Relaxed point defects in S3WB (R3m)

Each is one defect in a periodic cell, named by the atoms that it adds and removes. Nearby atoms may have rearranged, and its site needn't be the most stable one. Unless it was free, the lattice is the bulk crystal's, which may come from another functional.

One S vacancy (B24S71W24, charge -1, atomic moments summing to 0.8 μB), loosely relaxed in r2SCAN+rVV10:
119
Lattice="9.3862 5.4191 0 9.3862 -5.4191 0 4.6931 -0.9032 -19.2808" pbc="T T T"
S 12.569 -3.677 -19.18
S 15.592 -3.673 -19.181
S 9.403 -3.619 -19.213
S 7.709 -0.913 -19.183
S 10.95 -0.904 -19.22
S 14.076 -0.901 -19.198
S 17.209 -0.903 -19.219
S 20.45 -0.919 -19.18
S 9.37 1.802 -19.209
S 12.566 1.86 -19.2
S 15.586 1.861 -19.203
W 10.976 -4.527 -17.62
W 6.138 -1.798 -17.582
W 9.368 -1.803 -17.647
W 12.512 -1.819 -17.627
W 15.642 -1.813 -17.628
W 18.786 -1.802 -17.642
W 7.793 0.897 -17.62
W 10.952 0.912 -17.645
W 14.076 0.908 -17.613
W 17.201 0.919 -17.648
W 12.627 3.609 -17.57
W 14.084 -4.531 -17.522
S 9.383 -3.607 -16.078
S 7.797 -0.917 -16.055
S 10.933 -0.896 -16.071
S 14.075 -0.91 -16.051
S 17.218 -0.89 -16.072
S 9.386 1.813 -16.074
S 12.496 -3.596 -16.013
S 15.659 -3.591 -16.012
S 20.354 -0.915 -16.05
S 12.502 1.812 -16.034
S 15.65 1.82 -16.042
S 4.691 -0.884 -15.94
S 10.946 -4.513 -12.919
S 14.078 -4.511 -12.919
S 6.257 -1.804 -12.919
S 9.384 -1.804 -12.921
S 12.512 -1.802 -12.92
S 15.641 -1.802 -12.92
S 18.769 -1.804 -12.92
S 7.822 0.905 -12.92
S 10.947 0.906 -12.92
S 14.076 0.906 -12.921
S 17.205 0.906 -12.92
S 12.511 3.615 -12.919
W 12.514 -5.416 -11.343
W 7.822 -2.71 -11.342
W 10.949 -2.709 -11.343
W 14.076 -2.709 -11.342
W 17.205 -2.709 -11.342
W 6.258 0.001 -11.343
W 9.385 -0.001 -11.342
W 12.512 0 -11.342
W 15.64 0 -11.341
W 18.769 0.001 -11.342
W 10.948 2.711 -11.342
W 14.078 2.71 -11.343
S 10.949 -4.513 -9.763
S 14.079 -4.513 -9.762
S 6.256 -1.803 -9.762
S 9.385 -1.804 -9.762
S 12.512 -1.803 -9.762
S 15.641 -1.803 -9.761
S 18.77 -1.804 -9.762
S 7.821 0.906 -9.761
S 10.948 0.906 -9.761
S 14.076 0.907 -9.761
S 17.205 0.906 -9.761
S 12.513 3.617 -9.762
S 7.823 -2.707 -6.486
S 10.952 -2.708 -6.486
S 14.081 -2.708 -6.484
S 3.131 0.001 -6.486
S 6.258 0.001 -6.485
S 9.387 0 -6.484
S 12.517 0.001 -6.485
S 15.644 0.001 -6.486
S 18.774 0.001 -6.488
S 7.822 2.71 -6.486
S 10.953 2.71 -6.486
S 14.08 2.711 -6.483
B 10.952 -4.517 -5.668
B 6.259 -1.807 -5.664
B 9.388 -1.809 -5.664
B 12.517 -1.807 -5.664
B 15.646 -1.807 -5.664
B 4.695 0.902 -5.664
B 7.823 0.901 -5.665
B 10.953 0.901 -5.665
B 14.081 0.902 -5.664
B 17.209 0.902 -5.668
B 9.388 3.611 -5.668
B 12.516 3.612 -5.664
B 10.951 -4.517 -3.973
B 6.259 -1.807 -3.968
B 9.387 -1.81 -3.968
B 12.516 -1.807 -3.968
B 15.647 -1.806 -3.968
B 4.694 0.903 -3.969
B 7.824 0.901 -3.97
B 10.952 0.901 -3.97
B 14.081 0.903 -3.969
B 17.21 0.902 -3.973
B 9.387 3.611 -3.974
B 12.514 3.613 -3.968
S 9.388 -3.621 -3.152
S 12.515 -3.617 -3.152
S 4.693 -0.906 -3.15
S 7.824 -0.908 -3.151
S 10.952 -0.908 -3.151
S 14.083 -0.906 -3.15
S 17.214 -0.905 -3.153
S 6.26 1.804 -3.151
S 9.388 1.803 -3.154
S 12.516 1.804 -3.151
S 15.647 1.802 -3.152
S 10.947 4.514 -3.153

One interstitial W atom (B24S72W25, charge +2), loosely relaxed in r2SCAN+rVV10:
121
Lattice="9.3862 5.4191 0 9.3862 -5.4191 0 4.6931 -0.9032 -19.2808" pbc="T T T"
S 9.383 -3.614 -19.209
S 12.496 -3.621 -19.232
S 15.66 -3.621 -19.231
S 7.826 -0.899 -19.209
S 10.934 -0.891 -19.227
S 14.077 -0.879 -19.233
S 17.223 -0.89 -19.227
S 20.332 -0.9 -19.209
S 9.388 1.806 -19.208
S 12.517 1.814 -19.21
S 15.64 1.815 -19.21
S 14.079 4.5 -19.229
W 14.078 -4.534 -17.681
W 12.499 -1.797 -17.68
W 15.656 -1.795 -17.68
W 10.936 -4.524 -17.631
W 6.259 -1.801 -17.63
W 9.386 -1.809 -17.629
W 18.77 -1.808 -17.629
W 7.835 0.897 -17.631
W 10.954 0.905 -17.628
W 14.08 0.92 -17.631
W 17.204 0.906 -17.628
W 12.513 3.617 -17.63
S 12.539 -3.595 -16.079
S 15.615 -3.594 -16.081
S 4.693 -0.887 -16.061
S 10.961 -0.906 -16.061
S 14.077 -0.936 -16.077
S 17.195 -0.908 -16.061
S 15.643 1.817 -16.051
S 9.379 -3.613 -16.049
S 7.827 -0.904 -16.048
S 20.33 -0.905 -16.049
S 9.391 1.807 -16.049
S 12.515 1.817 -16.049
W 14.078 -2.715 -14.307
S 10.951 -4.516 -12.897
S 14.084 -4.528 -12.858
S 6.263 -1.812 -12.893
S 9.382 -1.808 -12.895
S 12.504 -1.792 -12.857
S 15.657 -1.796 -12.858
S 18.78 -1.807 -12.895
S 7.827 0.902 -12.898
S 10.95 0.91 -12.895
S 14.08 0.905 -12.893
S 17.211 0.907 -12.896
S 12.515 3.608 -12.892
W 12.505 -5.426 -11.311
W 7.826 -2.714 -11.315
W 10.941 -2.723 -11.311
W 17.224 -2.724 -11.31
W 6.279 -0.012 -11.309
W 9.387 -0.003 -11.319
W 12.516 0.017 -11.305
W 15.642 0.015 -11.306
W 18.778 0 -11.319
W 10.953 2.71 -11.315
W 14.083 2.704 -11.316
W 14.082 -2.711 -11.25
S 10.95 -4.518 -9.725
S 6.262 -1.816 -9.732
S 9.381 -1.802 -9.734
S 12.5 -1.797 -9.715
S 15.664 -1.798 -9.715
S 18.783 -1.8 -9.732
S 4.699 0.885 -9.718
S 7.832 0.9 -9.724
S 10.94 0.91 -9.73
S 14.08 0.905 -9.72
S 17.222 0.907 -9.73
S 12.518 3.605 -9.732
S 7.823 -2.707 -6.498
S 10.951 -2.707 -6.498
S 14.08 -2.707 -6.498
S 3.129 0.002 -6.498
S 6.259 0.002 -6.498
S 9.387 0.002 -6.498
S 12.515 0.002 -6.498
S 15.644 0.002 -6.498
S 18.773 0.002 -6.498
S 7.823 2.711 -6.498
S 10.951 2.712 -6.499
S 14.08 2.712 -6.498
B 10.951 -4.516 -5.682
B 6.259 -1.806 -5.682
B 9.387 -1.806 -5.682
B 12.516 -1.806 -5.682
B 15.645 -1.806 -5.682
B 4.694 0.903 -5.682
B 7.823 0.903 -5.682
B 10.951 0.903 -5.682
B 14.08 0.903 -5.682
B 17.209 0.903 -5.682
B 9.387 3.613 -5.682
B 12.516 3.613 -5.683
B 10.952 -4.516 -3.984
B 6.258 -1.807 -3.984
B 9.387 -1.807 -3.984
B 12.516 -1.807 -3.984
B 15.645 -1.807 -3.985
B 4.694 0.903 -3.985
B 7.823 0.903 -3.984
B 10.951 0.903 -3.984
B 14.08 0.903 -3.985
B 17.209 0.903 -3.984
B 9.387 3.613 -3.985
B 12.516 3.612 -3.985
S 9.387 -3.615 -3.169
S 12.517 -3.616 -3.169
S 4.694 -0.906 -3.169
S 7.823 -0.906 -3.169
S 10.951 -0.906 -3.169
S 14.081 -0.906 -3.169
S 17.209 -0.905 -3.169
S 6.259 1.804 -3.169
S 9.387 1.805 -3.169
S 12.516 1.804 -3.169
S 15.644 1.804 -3.169
S 10.952 4.514 -3.169

One interstitial W atom (B24S72W25, charge -2), loosely relaxed in r2SCAN+rVV10:
121
Lattice="9.3862 5.4191 0 9.3862 -5.4191 0 4.6931 -0.9032 -19.2808" pbc="T T T"
S 9.39 -3.596 -19.212
S 12.499 -3.595 -19.213
S 15.632 -3.621 -19.205
S 18.841 -3.56 -19.226
S 20.328 -0.978 -19.218
S 4.675 -0.901 -19.189
S 7.803 -0.894 -19.207
S 10.943 -0.886 -19.191
S 14.084 -0.895 -19.208
S 17.211 -0.904 -19.19
S 15.644 1.801 -19.209
S 12.439 1.857 -19.214
W 10.945 -4.524 -17.621
W 14.044 -4.509 -17.624
W 6.237 -1.819 -17.625
W 9.37 -1.787 -17.625
W 12.515 -1.784 -17.625
W 15.647 -1.819 -17.627
W 18.767 -1.806 -17.579
W 7.842 0.92 -17.624
W 10.936 0.912 -17.579
W 14.059 0.917 -17.627
W 17.226 0.911 -17.626
W 12.507 3.621 -17.576
S 15.638 -3.622 -16.052
S 7.802 -0.888 -16.052
S 14.083 -0.889 -16.053
S 15.636 1.797 -16.051
S 9.391 -3.599 -16.045
S 12.493 -3.597 -16.044
S 4.706 -0.883 -16.032
S 10.942 -0.921 -16.03
S 17.178 -0.885 -16.034
S 20.328 -0.896 -15.998
S 9.381 1.816 -15.993
S 12.505 1.811 -16.003
S 10.949 -4.518 -12.921
S 14.078 -4.519 -12.915
S 6.256 -1.806 -12.915
S 9.386 -1.809 -12.916
S 12.513 -1.808 -12.917
S 15.644 -1.807 -12.916
S 18.776 -1.81 -12.928
S 7.823 0.901 -12.92
S 10.949 0.904 -12.927
S 14.077 0.901 -12.92
S 17.208 0.899 -12.915
S 12.51 3.611 -12.927
W 12.511 -5.428 -11.337
W 7.822 -2.715 -11.338
W 10.95 -2.71 -11.338
W 14.079 -2.714 -11.339
W 17.217 -2.711 -11.338
W 6.255 -0.004 -11.337
W 9.392 0.001 -11.338
W 12.507 0.002 -11.338
W 15.646 -0.006 -11.337
W 18.775 -0.012 -11.336
W 10.95 2.704 -11.342
W 14.072 2.706 -11.339
S 10.95 -4.517 -9.755
S 14.078 -4.519 -9.758
S 6.255 -1.807 -9.76
S 9.387 -1.807 -9.759
S 12.514 -1.807 -9.758
S 15.646 -1.808 -9.758
S 7.823 0.902 -9.755
S 10.949 0.907 -9.751
S 14.077 0.901 -9.755
S 17.208 0.899 -9.757
S 12.51 3.609 -9.752
S 18.777 -1.812 -9.749
S 7.824 -2.706 -6.5
S 10.952 -2.712 -6.503
S 3.131 0.002 -6.501
S 6.262 0.001 -6.48
S 9.393 0.001 -6.501
S 12.517 0 -6.485
S 18.778 0 -6.484
S 10.958 2.708 -6.501
S 14.087 2.714 -6.502
S 14.087 -2.707 -6.444
S 15.648 -0.003 -6.445
S 7.824 2.712 -6.443
B 10.957 -4.517 -5.672
B 6.263 -1.812 -5.667
B 9.391 -1.807 -5.681
B 12.504 -1.807 -5.662
B 4.694 0.89 -5.658
B 7.832 0.891 -5.658
B 10.953 0.903 -5.672
B 14.076 0.912 -5.664
B 17.221 0.911 -5.661
B 9.406 3.612 -5.659
B 12.521 3.611 -5.681
B 15.649 -1.808 -5.605
B 10.962 -4.512 -3.974
B 6.262 -1.813 -3.97
B 9.392 -1.807 -3.985
B 12.471 -1.805 -3.97
B 4.681 0.864 -3.965
B 7.841 0.866 -3.966
B 10.947 0.908 -3.975
B 14.056 0.94 -3.973
B 17.241 0.937 -3.969
B 9.436 3.615 -3.967
B 12.52 3.613 -3.985
B 15.639 -1.803 -3.914
S 9.408 -3.587 -3.165
S 12.523 -3.613 -3.156
S 4.685 -0.935 -3.161
S 7.839 -0.935 -3.161
S 10.922 -0.905 -3.161
S 13.966 -0.842 -3.18
S 17.34 -0.837 -3.163
S 6.262 1.664 -3.155
S 9.389 1.805 -3.155
S 12.503 1.832 -3.166
S 15.648 1.789 -3.155
S 10.989 4.514 -3.162
W 15.648 -1.798 -1.79

One interstitial W atom (B24S72W25, charge -4), relaxed in r2SCAN+rVV10:
121
Lattice="9.3862 5.4191 0 9.3862 -5.4191 0 4.6931 -0.9032 -19.2808" pbc="T T T"
W 10.948 -4.516 -17.798
W 14.047 -4.494 -17.826
W 6.256 -1.806 -17.8
W 9.384 -1.809 -17.818
W 12.529 -1.848 -17.823
W 15.644 -1.817 -17.766
W 18.759 -1.847 -17.823
W 7.851 0.926 -17.826
W 10.951 0.903 -17.797
W 14.123 0.914 -17.824
W 17.165 0.916 -17.824
W 12.516 3.61 -17.818
S 9.371 -3.612 -16.239
S 12.518 -3.615 -16.2
S 4.682 -0.896 -16.24
S 7.831 -0.896 -16.24
S 10.956 -0.92 -16.241
S 20.33 -0.92 -16.241
S 9.381 1.805 -16.201
S 12.53 1.806 -16.239
S 15.643 1.807 -16.197
S 15.641 -3.736 -16.077
S 14.007 -0.857 -16.081
S 17.285 -0.853 -16.082
W 15.649 -1.833 -14.923
S 10.937 -4.517 -12.763
S 14.088 -4.476 -12.77
S 6.256 -1.793 -12.758
S 9.386 -1.798 -12.782
S 12.547 -1.813 -12.775
S 18.738 -1.812 -12.774
S 7.809 0.942 -12.772
S 10.963 0.9 -12.763
S 14.104 0.89 -12.768
S 17.182 0.889 -12.768
S 12.512 3.621 -12.781
S 15.641 -1.798 -12.705
W 12.533 -5.41 -11.195
W 7.833 -2.716 -11.192
W 10.96 -2.683 -11.195
W 6.255 0.034 -11.18
W 9.364 0.01 -11.195
W 12.546 -0.014 -11.18
W 18.741 -0.012 -11.18
W 10.939 2.735 -11.195
W 14.064 2.703 -11.191
W 14.033 -2.725 -11.125
W 17.25 -2.727 -11.126
W 15.643 0.055 -11.125
S 10.951 -4.508 -9.63
S 6.257 -1.805 -9.629
S 9.388 -1.797 -9.622
S 12.484 -1.796 -9.571
S 15.642 -1.801 -9.582
S 4.685 0.883 -9.574
S 7.827 0.882 -9.574
S 10.948 0.909 -9.63
S 14.059 0.931 -9.574
S 17.227 0.931 -9.575
S 9.413 3.623 -9.572
S 12.51 3.621 -9.621
S 7.823 -2.706 -6.478
S 10.952 -2.709 -6.48
S 14.084 -2.708 -6.478
S 3.131 0.002 -6.477
S 6.26 0.002 -6.476
S 9.391 0.002 -6.479
S 12.518 0.002 -6.478
S 15.647 0.002 -6.477
S 18.776 0.002 -6.476
S 7.825 2.712 -6.478
S 10.955 2.712 -6.478
S 14.082 2.713 -6.477
B 10.954 -4.517 -5.658
B 6.262 -1.807 -5.656
B 9.39 -1.808 -5.659
B 12.517 -1.808 -5.66
B 15.646 -1.808 -5.657
B 4.697 0.902 -5.658
B 7.826 0.902 -5.659
B 10.954 0.901 -5.659
B 14.083 0.902 -5.659
B 17.21 0.902 -5.658
B 9.391 3.61 -5.659
B 12.519 3.611 -5.657
B 10.954 -4.515 -3.968
B 6.261 -1.805 -3.966
B 9.391 -1.805 -3.97
B 12.516 -1.806 -3.971
B 15.646 -1.805 -3.968
B 4.696 0.904 -3.968
B 7.826 0.903 -3.969
B 10.954 0.902 -3.97
B 14.082 0.903 -3.968
B 17.211 0.904 -3.967
B 9.39 3.612 -3.968
B 12.518 3.613 -3.967
S 9.39 -3.615 -3.151
S 12.518 -3.615 -3.151
S 4.697 -0.906 -3.151
S 7.827 -0.906 -3.151
S 10.954 -0.907 -3.157
S 14.082 -0.906 -3.152
S 17.212 -0.907 -3.153
S 6.262 1.802 -3.154
S 9.391 1.802 -3.152
S 12.518 1.802 -3.152
S 15.647 1.803 -3.152
S 10.954 4.513 -3.153
S 7.804 -2.722 -0.12
S 10.95 -2.687 -0.088
S 3.124 0.001 -0.103
S 6.267 0 -0.097
S 9.414 -0.018 -0.086
S 12.487 -0.018 -0.086
S 15.634 -0.001 -0.098
S 18.777 0.001 -0.103
S 4.71 2.697 -0.12
S 7.822 2.696 -0.1
S 10.95 2.727 -0.12
S 14.079 2.697 -0.101

One interstitial W atom (B24S72W25, charge +1, atomic moments summing to 0.8 μB), loosely relaxed in r2SCAN+rVV10:
121
Lattice="9.3862 5.4191 0 9.3862 -5.4191 0 4.6931 -0.9032 -19.2808" pbc="T T T"
S 12.49 -3.622 -19.251
S 15.665 -3.622 -19.252
S 14.076 -0.874 -19.253
S 9.382 -3.609 -19.209
S 7.822 -0.899 -19.209
S 10.92 -0.882 -19.237
S 17.235 -0.881 -19.239
S 20.334 -0.899 -19.209
S 9.387 1.81 -19.208
S 12.514 1.812 -19.209
S 15.641 1.813 -19.209
S 14.078 4.486 -19.241
W 14.077 -4.534 -17.706
W 12.496 -1.794 -17.703
W 15.658 -1.792 -17.706
W 10.938 -4.518 -17.633
W 6.256 -1.801 -17.633
W 9.385 -1.803 -17.632
W 18.769 -1.802 -17.633
W 7.83 0.901 -17.632
W 10.949 0.905 -17.631
W 14.078 0.916 -17.631
W 17.206 0.906 -17.632
W 12.514 3.617 -17.633
S 12.561 -3.581 -16.102
S 15.593 -3.581 -16.104
S 14.077 -0.959 -16.098
S 4.691 -0.878 -16.071
S 7.822 -0.899 -16.05
S 10.966 -0.91 -16.069
S 17.188 -0.91 -16.07
S 20.333 -0.9 -16.051
S 9.386 1.81 -16.05
S 12.514 1.813 -16.051
S 15.64 1.813 -16.051
S 9.383 -3.611 -16.05
W 14.08 -2.713 -14.322
S 14.083 -4.553 -12.879
S 10.949 -4.518 -12.888
S 6.265 -1.808 -12.88
S 9.384 -1.812 -12.88
S 12.487 -1.785 -12.87
S 15.674 -1.786 -12.873
S 18.779 -1.811 -12.88
S 7.829 0.9 -12.888
S 10.955 0.908 -12.881
S 14.08 0.907 -12.882
S 17.207 0.907 -12.882
S 12.513 3.611 -12.88
W 12.5 -5.42 -11.3
W 7.824 -2.714 -11.302
W 10.942 -2.731 -11.299
W 14.082 -2.712 -11.266
W 17.222 -2.732 -11.3
W 6.282 -0.004 -11.3
W 9.393 -0.005 -11.308
W 12.526 0.015 -11.294
W 15.636 0.014 -11.295
W 18.772 -0.002 -11.308
W 10.956 2.708 -11.302
W 14.083 2.709 -11.307
S 10.945 -4.523 -9.713
S 14.085 -4.521 -9.722
S 6.261 -1.811 -9.722
S 9.384 -1.804 -9.723
S 12.513 -1.807 -9.72
S 15.652 -1.808 -9.72
S 18.781 -1.804 -9.723
S 7.836 0.895 -9.713
S 10.945 0.906 -9.72
S 14.081 0.91 -9.71
S 17.218 0.905 -9.72
S 12.519 3.609 -9.722
S 7.823 -2.708 -6.497
S 10.952 -2.707 -6.497
S 14.081 -2.708 -6.497
S 3.13 0.002 -6.497
S 6.259 0.002 -6.497
S 9.388 0.002 -6.496
S 12.516 0.002 -6.497
S 15.645 0.002 -6.497
S 18.774 0.002 -6.497
S 7.823 2.711 -6.497
S 10.952 2.711 -6.497
S 14.081 2.711 -6.497
B 10.952 -4.516 -5.68
B 6.259 -1.807 -5.68
B 9.388 -1.807 -5.68
B 12.517 -1.807 -5.68
B 15.645 -1.807 -5.681
B 4.695 0.903 -5.68
B 7.824 0.903 -5.68
B 10.952 0.903 -5.68
B 14.081 0.903 -5.681
B 17.21 0.903 -5.68
B 9.388 3.613 -5.681
B 12.517 3.612 -5.681
B 10.952 -4.516 -3.984
B 6.258 -1.807 -3.984
B 9.387 -1.807 -3.983
B 12.516 -1.807 -3.983
B 15.645 -1.807 -3.985
B 4.695 0.902 -3.984
B 7.823 0.903 -3.983
B 10.952 0.903 -3.983
B 14.08 0.903 -3.984
B 17.209 0.903 -3.984
B 9.388 3.613 -3.984
B 12.516 3.612 -3.985
S 9.388 -3.616 -3.167
S 12.517 -3.616 -3.168
S 4.694 -0.906 -3.168
S 7.823 -0.906 -3.167
S 10.952 -0.906 -3.167
S 14.081 -0.906 -3.168
S 17.209 -0.906 -3.168
S 6.259 1.805 -3.168
S 9.388 1.805 -3.168
S 12.517 1.805 -3.168
S 15.644 1.803 -3.168
S 10.953 4.513 -3.168

One interstitial W atom (B24S72W25, charge -1, atomic moments summing to 0.8 μB), relaxed in r2SCAN+rVV10:
121
Lattice="9.3862 5.4191 0 9.3862 -5.4191 0 4.6931 -0.9032 -19.2808" pbc="T T T"
S 9.385 -3.604 -19.212
S 12.504 -3.604 -19.212
S 15.637 -3.612 -19.211
S 18.837 -3.562 -19.217
S 20.33 -0.982 -19.217
S 7.812 -0.894 -19.212
S 10.944 -0.881 -19.199
S 14.077 -0.894 -19.212
S 17.215 -0.904 -19.199
S 15.64 1.808 -19.212
S 12.44 1.856 -19.212
S 14.06 4.515 -19.198
W 10.945 -4.527 -17.638
W 14.066 -4.51 -17.631
W 6.246 -1.803 -17.632
W 9.379 -1.793 -17.632
W 12.509 -1.791 -17.633
W 15.641 -1.803 -17.632
W 18.759 -1.795 -17.581
W 7.834 0.919 -17.639
W 10.943 0.904 -17.585
W 14.059 0.919 -17.64
W 17.209 0.909 -17.631
W 12.516 3.626 -17.58
S 9.388 -3.605 -16.059
S 12.5 -3.604 -16.059
S 15.642 -3.614 -16.062
S 7.811 -0.889 -16.061
S 14.078 -0.889 -16.062
S 15.634 1.805 -16.062
S 4.708 -0.883 -16.035
S 10.944 -0.919 -16.036
S 17.18 -0.884 -16.036
S 20.33 -0.889 -16.013
S 9.375 1.809 -16.014
S 12.514 1.808 -16.016
S 10.95 -4.519 -12.915
S 14.078 -4.519 -12.912
S 6.257 -1.808 -12.912
S 9.386 -1.809 -12.912
S 12.514 -1.809 -12.912
S 15.643 -1.808 -12.912
S 18.773 -1.809 -12.918
S 7.822 0.901 -12.914
S 10.949 0.901 -12.917
S 14.078 0.901 -12.914
S 17.207 0.901 -12.912
S 12.512 3.61 -12.918
W 12.513 -5.423 -11.336
W 7.821 -2.711 -11.336
W 10.95 -2.712 -11.336
W 14.078 -2.711 -11.336
W 17.209 -2.709 -11.337
W 6.257 -0.001 -11.336
W 9.387 0.001 -11.337
W 12.511 0.001 -11.337
W 15.642 0 -11.336
W 18.772 -0.004 -11.336
W 10.949 2.708 -11.339
W 14.076 2.71 -11.337
S 10.949 -4.519 -9.758
S 14.078 -4.519 -9.759
S 6.256 -1.808 -9.76
S 9.386 -1.808 -9.76
S 12.513 -1.808 -9.759
S 15.644 -1.808 -9.759
S 18.773 -1.81 -9.756
S 7.822 0.902 -9.758
S 10.949 0.903 -9.757
S 14.077 0.901 -9.759
S 17.207 0.9 -9.759
S 12.511 3.609 -9.757
S 7.825 -2.707 -6.494
S 10.952 -2.712 -6.498
S 3.132 0.001 -6.495
S 6.262 0 -6.475
S 9.392 0.001 -6.496
S 12.517 0 -6.481
S 18.779 0 -6.479
S 10.957 2.708 -6.496
S 14.086 2.713 -6.496
S 14.086 -2.708 -6.441
S 15.648 -0.003 -6.443
S 7.824 2.711 -6.44
B 10.958 -4.518 -5.667
B 6.263 -1.814 -5.664
B 9.391 -1.808 -5.677
B 12.504 -1.808 -5.659
B 4.694 0.889 -5.654
B 7.832 0.889 -5.654
B 10.953 0.902 -5.668
B 14.076 0.912 -5.661
B 17.222 0.91 -5.658
B 9.406 3.611 -5.656
B 12.52 3.61 -5.676
B 15.649 -1.808 -5.608
B 10.962 -4.512 -3.969
B 6.262 -1.814 -3.965
B 9.392 -1.807 -3.98
B 12.47 -1.807 -3.966
B 4.68 0.864 -3.961
B 7.844 0.865 -3.96
B 10.947 0.907 -3.97
B 14.056 0.94 -3.968
B 17.24 0.937 -3.965
B 9.436 3.613 -3.962
B 12.519 3.611 -3.98
B 15.638 -1.8 -3.917
S 9.408 -3.588 -3.16
S 12.523 -3.614 -3.15
S 4.686 -0.936 -3.156
S 7.838 -0.935 -3.156
S 10.923 -0.906 -3.157
S 13.969 -0.845 -3.179
S 17.333 -0.841 -3.163
S 6.262 1.67 -3.157
S 12.503 1.83 -3.16
S 10.988 4.513 -3.156
S 9.389 1.804 -3.15
S 15.648 1.789 -3.15
W 15.645 -1.802 -1.781

One interstitial W atom (B24S72W25, charge -3, atomic moments summing to 0.8 μB), relaxed in r2SCAN+rVV10:
121
Lattice="9.3862 5.4191 0 9.3862 -5.4191 0 4.6931 -0.9032 -19.2808" pbc="T T T"
W 10.947 -4.517 -17.782
W 14.056 -4.51 -17.809
W 6.255 -1.807 -17.785
W 9.381 -1.807 -17.797
W 12.517 -1.839 -17.813
W 15.644 -1.813 -17.808
W 18.766 -1.84 -17.814
W 7.841 0.912 -17.81
W 10.949 0.902 -17.781
W 14.093 0.912 -17.8
W 17.192 0.913 -17.8
W 12.515 3.611 -17.797
S 9.379 -3.607 -16.212
S 12.521 -3.615 -16.199
S 4.684 -0.901 -16.215
S 7.826 -0.899 -16.217
S 10.955 -0.919 -16.22
S 20.327 -0.919 -16.221
S 9.375 1.805 -16.199
S 12.518 1.81 -16.212
S 15.642 1.8 -16.199
S 15.637 -3.707 -16.099
S 14.032 -0.868 -16.129
S 17.256 -0.861 -16.125
W 15.643 -1.817 -14.923
S 10.939 -4.515 -12.77
S 14.086 -4.483 -12.771
S 6.257 -1.794 -12.765
S 9.386 -1.798 -12.785
S 12.541 -1.809 -12.776
S 18.745 -1.809 -12.775
S 7.812 0.935 -12.772
S 10.961 0.903 -12.771
S 14.101 0.894 -12.771
S 17.185 0.893 -12.77
S 12.513 3.62 -12.785
S 15.641 -1.796 -12.699
W 12.528 -5.411 -11.2
W 7.832 -2.713 -11.197
W 10.957 -2.687 -11.2
W 6.256 0.025 -11.186
W 9.37 0.009 -11.201
W 12.537 -0.006 -11.187
W 18.75 -0.005 -11.187
W 10.942 2.731 -11.201
W 14.067 2.706 -11.196
W 14.038 -2.724 -11.135
W 17.246 -2.724 -11.136
W 15.643 0.053 -11.132
S 10.952 -4.507 -9.634
S 6.257 -1.805 -9.632
S 9.388 -1.797 -9.628
S 12.487 -1.794 -9.585
S 15.643 -1.8 -9.59
S 4.686 0.884 -9.586
S 7.827 0.883 -9.587
S 10.948 0.911 -9.634
S 14.058 0.93 -9.584
S 17.228 0.93 -9.585
S 9.412 3.625 -9.586
S 12.511 3.621 -9.627
S 7.826 -2.706 -6.478
S 10.954 -2.708 -6.479
S 14.084 -2.708 -6.479
S 3.132 0.002 -6.478
S 6.262 0.002 -6.477
S 9.392 0.002 -6.479
S 12.519 0.002 -6.477
S 15.648 0.002 -6.479
S 18.777 0.002 -6.477
S 7.827 2.711 -6.479
S 10.956 2.711 -6.478
S 14.083 2.713 -6.478
B 10.955 -4.517 -5.66
B 6.262 -1.807 -5.66
B 9.391 -1.808 -5.661
B 12.52 -1.808 -5.662
B 15.648 -1.808 -5.662
B 4.698 0.902 -5.661
B 7.828 0.902 -5.662
B 10.956 0.902 -5.66
B 14.084 0.902 -5.662
B 17.212 0.902 -5.661
B 9.392 3.611 -5.662
B 12.52 3.612 -5.661
B 10.955 -4.516 -3.97
B 6.262 -1.806 -3.97
B 9.391 -1.806 -3.971
B 12.518 -1.806 -3.971
B 15.648 -1.806 -3.971
B 4.697 0.903 -3.971
B 7.827 0.903 -3.971
B 10.955 0.903 -3.97
B 14.083 0.903 -3.971
B 17.212 0.904 -3.971
B 9.391 3.613 -3.971
B 12.519 3.613 -3.97
S 9.391 -3.616 -3.156
S 12.52 -3.616 -3.156
S 4.698 -0.906 -3.155
S 7.827 -0.906 -3.156
S 10.955 -0.907 -3.158
S 14.084 -0.906 -3.157
S 17.213 -0.906 -3.157
S 6.263 1.803 -3.158
S 9.391 1.803 -3.156
S 12.52 1.803 -3.156
S 15.648 1.803 -3.157
S 10.955 4.513 -3.156
S 7.805 -2.727 -0.101
S 10.948 -2.711 -0.086
S 3.123 -0.009 -0.088
S 6.254 0 -0.084
S 9.388 -0.005 -0.084
S 12.51 -0.004 -0.085
S 15.643 -0.001 -0.084
S 18.775 -0.011 -0.088
S 4.707 2.693 -0.102
S 7.811 2.704 -0.085
S 10.949 2.717 -0.092
S 14.086 2.706 -0.086
